Crystal record: SnBiO2Cl (I4mm)

This crystal was built from SnBiO2Br (I4mm; itself a constructed crystal) by replacing Br by Cl.

How was it computed?
r2SCAN+rVV10: meta-GGA DFT (VASP), gave the structure
HSE06: hybrid DFT (VASP), at the r2SCAN+rVV10 geometry

Computing times, on virtual CPUs of a shared Intel Xeon server
Method | k-points | One run
r2SCAN+rVV10 (VASP) | 7×7×7 | 2.5 min on 1 CPU
TM (VASP) | 7×7×7 | 2.4 min on 1 CPU
DD-r2SCANH (VASP) | 4×4×4 | 3.1 min on 4 CPUs
HSE06 (VASP) | 4×4×4 | 4.6 min on 4 CPUs
One run is the wall time to compute the 5-atom cell from scratch, at fixed geometry with those k-points, plus any analysis of its bands, orbitals and charges, which differs between methods. One run of DD-r2SCANH (VASP) leaves out the run for its permittivity. Semilocal runs correct the energies, forces and stresses of HSE06 (VASP) for a coarse k-mesh, and a single run's time leaves them out.

Spin-orbit coupling is left out of the properties listed below, though the crystal holds Bi. For the thermal conductivity, force constants were fitted to randomly displaced supercells, with k-meshes of their own, for the phonons' Boltzmann equation with three-phonon, four-phonon and isotope scattering. The crystal is perfect, ordered and at its 0 K volume, and conduction and scattering by electrons are left out. With r2SCAN or PBEsol, half of about 90 measured crystals came within a fifth and nine in ten within a factor of 2, not counting the softest and most anharmonic, for which no value is given. Heat that tunnels between modes is added, by Wigner's formula. Where no program gave Born charges under r2SCAN, PBEsol's were used, which in eleven tests changed a value by up to 4%. In about ten layered crystals, r2SCAN with dispersion was typically 40% too high along the layers, and 0.8 to 2.2 times the measured value across them. The HSE06 k-mesh is coarse, which can put its gap about 0.05 eV off.

Where are the atoms?
The crystal is tetragonal (I4mm). Its primitive cell in POSCAR format:
SnBiO2Cl
1.0
-3.8666 0 0
0 3.8666 0
1.9333 -1.9333 -6.2285
O Cl Sn Bi
2 1 1 1
Direct
0.5909 0.0909 0.1819
0.0909 0.5909 0.1819
0.3733 0.3733 0.7466
0.685 0.685 0.3699
0.9919 0.9919 0.9837

What does the calculation predict?
Property | r2SCAN+rVV10 | HSE06
Band gap (eV) | 1.91 | 2.42
Formation energy (eV/atom) | −1.481 | n/a
Volume per atom (Å³) | 18.62 | n/a
Mean lattice thermal conductivity at 300 K (W/(m K)) | 5.60 | n/a

In r2SCAN+rVV10 the gap is nearly direct; the valence edge is mainly O p and Sn s; the conduction edge is mainly Bi p. Local-orbital LDA in the program SIESTA disagrees on the band gap, giving 1.21 eV.

What is known of its stability?
At 0 K, r2SCAN+rVV10 finds no imaginary vibration at the zone centre.